Relaxed structures from a DFT study of cleavage through a sheet of interstitial H in the (111) plane of Al (Fm-3m); 1.61 H per nm² or 1 per 9 primitive cells of the plane, neutral cell, cut between atomic planes 2.30 Å apart

They can include metastable forms, forms that only their symmetry keeps from distorting, and reference structures, such as a clean host or a free molecule. Many lattices were held, and may come from another functional. Learned potentials proposed many of the starting structures, and made any amorphous part.

A slab (63 Al atoms), relaxed in r2SCAN with the first 9 atoms held:
63
Lattice="8.4601 0 0 4.2301 7.3267 0 0 0 26.3" pbc="T T F"
Al 1.41 0.814 13.158
Al 4.23 0.814 13.158
Al 7.05 0.814 13.158
Al 2.82 3.257 13.158
Al 5.64 3.257 13.158
Al 8.46 3.257 13.158
Al 4.23 5.699 13.158
Al 7.05 5.699 13.158
Al 9.87 5.699 13.158
Al 1.41 0.814 6.205
Al 4.23 0.814 6.205
Al 7.05 0.814 6.205
Al 2.82 3.257 6.205
Al 5.64 3.257 6.205
Al 8.46 3.257 6.205
Al 4.23 5.699 6.205
Al 7.05 5.699 6.205
Al 9.87 5.699 6.205
Al 2.82 1.629 8.533
Al 5.64 1.629 8.533
Al 8.46 1.629 8.533
Al 4.23 4.071 8.533
Al 7.05 4.071 8.533
Al 9.87 4.071 8.533
Al 5.64 6.513 8.533
Al 8.46 6.513 8.533
Al 11.28 6.513 8.533
Al 0 0 10.835
Al 2.82 0 10.835
Al 5.64 0 10.835
Al 1.41 2.443 10.835
Al 4.23 2.443 10.835
Al 7.05 2.443 10.835
Al 2.82 4.885 10.835
Al 5.64 4.885 10.835
Al 8.46 4.885 10.835
Al 2.82 1.629 15.48
Al 5.64 1.629 15.48
Al 8.46 1.629 15.48
Al 4.23 4.071 15.48
Al 7.05 4.071 15.48
Al 9.87 4.071 15.48
Al 5.64 6.513 15.48
Al 8.46 6.513 15.48
Al 11.28 6.513 15.48
Al 0 0 17.782
Al 2.82 0 17.782
Al 5.64 0 17.782
Al 1.41 2.443 17.782
Al 4.23 2.443 17.782
Al 7.05 2.443 17.782
Al 2.82 4.885 17.782
Al 5.64 4.885 17.782
Al 8.46 4.885 17.782
Al 1.41 0.814 20.111
Al 4.23 0.814 20.111
Al 7.05 0.814 20.111
Al 2.82 3.257 20.111
Al 5.64 3.257 20.111
Al 8.46 3.257 20.111
Al 4.23 5.699 20.111
Al 7.05 5.699 20.111
Al 9.87 5.699 20.111

A slab (63 Al and 1 H atoms), relaxed in r2SCAN with the first 9 atoms held:
64
Lattice="8.4601 0 0 4.2301 7.3267 0 0 0 26.3" pbc="T T F"
Al 1.409 0.813 13.158
Al 4.229 0.813 13.158
Al 7.049 0.813 13.158
Al 2.819 3.255 13.158
Al 5.639 3.255 13.158
Al 8.459 3.255 13.158
Al 4.229 5.697 13.158
Al 7.049 5.697 13.158
Al 9.869 5.697 13.158
Al 1.411 0.815 6.207
Al 4.229 0.813 6.184
Al 7.047 0.815 6.207
Al 2.819 3.252 6.207
Al 5.64 3.252 6.207
Al 8.459 3.255 6.212
Al 4.229 5.697 6.224
Al 7.052 5.698 6.207
Al 9.867 5.698 6.207
Al 2.824 1.624 8.53
Al 5.634 1.624 8.53
Al 8.459 1.627 8.534
Al 4.229 4.063 8.536
Al 7.049 4.069 8.534
Al 9.869 4.069 8.534
Al 5.645 6.514 8.536
Al 8.459 6.517 8.53
Al 11.274 6.514 8.536
Al -0.001 0 10.832
Al 2.821 0 10.84
Al 5.638 0 10.84
Al 1.412 2.439 10.835
Al 4.229 2.439 10.84
Al 7.046 2.439 10.835
Al 2.818 4.883 10.832
Al 5.64 4.883 10.832
Al 8.459 4.887 10.835
Al 2.82 1.626 15.47
Al 5.638 1.626 15.47
Al 8.459 1.622 15.476
Al 4.229 4.056 15.486
Al 7.045 4.072 15.476
Al 9.874 4.072 15.476
Al 5.65 6.518 15.486
Al 8.459 6.512 15.47
Al 11.268 6.518 15.486
Al 2.838 0.01 17.8
Al 5.62 0.01 17.8
Al 1.413 2.438 17.761
Al 4.229 2.419 17.8
Al 7.045 2.438 17.761
Al 2.824 4.886 17.773
Al 5.635 4.886 17.773
Al 8.459 4.888 17.761
Al 4.229 7.32 17.773
Al 1.397 0.819 20.077
Al 7.061 0.819 20.077
Al 2.807 3.262 20.077
Al 5.651 3.262 20.077
Al 8.459 3.255 20.08
Al 4.229 5.697 20.102
Al 7.049 5.683 20.077
Al 9.87 5.683 20.077
Al 4.229 0.813 20.446
H 4.229 0.813 22.059

A slab (63 Al and 1 H atoms), relaxed in r2SCAN with the first 9 atoms held:
64
Lattice="8.4601 0 0 4.2301 7.3267 0 0 0 26.3" pbc="T T F"
Al 1.409 0.813 13.158
Al 4.229 0.813 13.158
Al 7.049 0.813 13.158
Al 2.819 3.255 13.158
Al 5.639 3.255 13.158
Al 8.459 3.255 13.158
Al 4.229 5.697 13.158
Al 7.049 5.697 13.158
Al 9.869 5.697 13.158
Al 1.415 0.811 6.199
Al 4.233 0.811 6.199
Al 7.054 0.811 6.199
Al 2.824 3.251 6.199
Al 5.644 3.252 6.198
Al 8.464 3.252 6.198
Al 4.235 5.694 6.199
Al 7.054 5.695 6.198
Al 9.873 5.694 6.199
Al 2.823 1.625 8.53
Al 5.643 1.625 8.529
Al 8.463 1.625 8.529
Al 4.233 4.066 8.529
Al 7.053 4.067 8.531
Al 9.872 4.066 8.529
Al 5.644 6.509 8.529
Al 8.462 6.509 8.529
Al 11.283 6.509 8.53
Al 1.411 2.44 10.834
Al 4.232 2.44 10.834
Al 7.051 2.439 10.833
Al 2.821 4.881 10.833
Al 5.641 4.882 10.833
Al 8.462 4.882 10.833
Al 4.232 7.324 10.833
Al 7.051 7.324 10.834
Al 9.871 7.324 10.833
Al 2.817 1.628 15.495
Al 5.635 1.632 15.48
Al 8.459 1.632 15.48
Al 4.229 4.067 15.48
Al 7.047 4.07 15.491
Al 9.864 4.067 15.48
Al 5.641 6.512 15.48
Al 8.453 6.512 15.48
Al 11.277 6.513 15.472
Al 2.814 0.009 17.812
Al 1.411 2.44 17.813
Al 4.218 2.44 17.812
Al 7.044 2.441 17.791
Al 5.632 4.887 17.791
Al 8.457 4.887 17.791
Al 11.274 4.89 17.769
Al 9.868 7.326 17.769
Al 12.68 7.326 17.769
Al 1.349 0.788 20.106
Al 4.272 0.788 20.106
Al 7.041 0.812 20.114
Al 2.811 3.319 20.106
Al 5.63 3.259 20.113
Al 8.451 3.26 20.113
Al 4.216 5.705 20.113
Al 7.041 5.703 20.113
Al 9.866 5.705 20.114
H 2.808 1.633 20.991

A periodic cell of the crystal with a sheet of the guest (63 Al and 1 H atoms), relaxed in r2SCAN with its height free:
64
Lattice="8.4601 0 0 4.2301 7.3267 0 -1.41 0.8141 16.1355" pbc="T T T"
H 8.458 1.626 0.007
Al 1.432 0.797 1.182
Al 4.228 0.809 1.165
Al 7.023 0.797 1.183
Al 2.812 3.251 1.157
Al 5.644 3.25 1.157
Al 8.458 3.282 1.183
Al 4.228 5.702 1.157
Al 7.05 5.697 1.165
Al 9.866 5.697 1.165
Al 2.823 1.627 3.474
Al 5.633 1.626 3.474
Al 8.458 1.626 3.455
Al 4.228 4.068 3.459
Al 7.045 4.072 3.474
Al 9.871 4.071 3.474
Al 5.64 6.505 3.474
Al 8.458 6.51 3.475
Al 11.277 6.505 3.474
Al 1.407 2.44 5.77
Al 4.228 2.443 5.774
Al 7.049 2.439 5.769
Al 2.82 4.881 5.773
Al 5.635 4.88 5.774
Al 8.458 4.882 5.773
Al 4.227 7.325 5.77
Al 7.048 7.324 5.774
Al 9.868 7.324 5.773
Al 1.407 0.812 8.072
Al 4.229 0.812 8.074
Al 7.048 0.812 8.074
Al 2.817 3.253 8.075
Al 5.639 3.253 8.076
Al 8.458 3.253 8.074
Al 4.228 5.697 8.075
Al 7.048 5.695 8.074
Al 9.868 5.696 8.074
Al -0.003 1.626 10.38
Al 2.818 1.623 10.375
Al 5.639 1.626 10.379
Al 1.408 4.068 10.375
Al 4.228 4.068 10.375
Al 7.049 4.067 10.379
Al 2.818 6.51 10.375
Al 5.641 6.511 10.375
Al 8.456 6.511 10.375
Al 1.413 2.439 12.674
Al 4.223 2.439 12.674
Al 7.048 2.44 12.694
Al 2.818 4.882 12.673
Al 5.636 4.887 12.674
Al 8.46 4.886 12.675
Al 4.231 7.32 12.674
Al 7.048 7.324 12.69
Al 9.865 7.32 12.675
Al 1.402 0.815 14.992
Al 4.234 0.815 14.992
Al 7.048 0.783 14.966
Al 2.818 3.256 14.983
Al 5.614 3.268 14.966
Al 8.483 3.268 14.966
Al 4.226 5.695 14.983
Al 7.048 5.689 14.992
Al 9.87 5.695 14.983

A periodic cell of the crystal with a sheet of the guest (63 Al and 1 H atoms), relaxed in r2SCAN with its height free:
64
Lattice="8.4601 0 0 4.2301 7.3267 0 -1.41 0.8141 16.1418" pbc="T T T"
Al 1.408 0.813 1.147
Al 4.233 0.819 1.142
Al 7.056 0.814 1.148
Al 2.826 3.269 1.147
Al 5.639 3.269 1.146
Al 8.462 3.262 1.148
Al 7.045 5.704 1.146
Al 9.879 5.703 1.148
Al 4.232 5.705 1.276
Al 2.823 1.634 3.452
Al 5.642 1.634 3.452
Al 8.463 1.634 3.455
Al 4.233 4.065 3.489
Al 7.054 4.075 3.454
Al 9.872 4.075 3.455
Al 5.652 6.524 3.489
Al 8.462 6.518 3.452
Al 11.272 6.524 3.489
Al 1.413 2.447 5.76
Al 4.232 2.442 5.766
Al 7.052 2.447 5.762
Al 2.82 4.889 5.771
Al 5.645 4.889 5.772
Al 8.463 4.89 5.762
Al 4.232 7.335 5.771
Al 7.057 7.336 5.766
Al 9.868 7.335 5.766
Al 1.414 0.821 8.068
Al 4.232 0.82 8.072
Al 7.052 0.819 8.072
Al 2.823 3.26 8.068
Al 5.641 3.259 8.067
Al 8.465 3.261 8.064
Al 4.232 5.704 8.071
Al 7.054 5.707 8.067
Al 9.872 5.705 8.072
Al 0.004 1.633 10.37
Al 2.822 1.634 10.376
Al 5.642 1.633 10.372
Al 1.414 4.075 10.37
Al 4.231 4.076 10.371
Al 7.053 4.075 10.352
Al 2.823 6.518 10.384
Al 5.641 6.519 10.371
Al 8.463 6.519 10.372
Al 1.411 2.448 12.681
Al 4.233 2.448 12.681
Al 7.052 2.46 12.652
Al 2.822 4.892 12.687
Al 5.654 4.883 12.654
Al 8.452 4.884 12.652
Al 4.231 7.332 12.687
Al 7.053 7.332 12.681
Al 9.874 7.331 12.687
Al 7.052 0.912 14.946
Al 4.315 5.656 14.947
Al 9.792 5.658 14.946
Al 1.407 0.816 14.986
Al 4.238 0.816 14.987
Al 2.822 3.268 14.986
Al 5.647 3.264 14.978
Al 8.458 3.264 14.979
Al 7.053 5.699 14.978
H 2.826 6.516 15.579
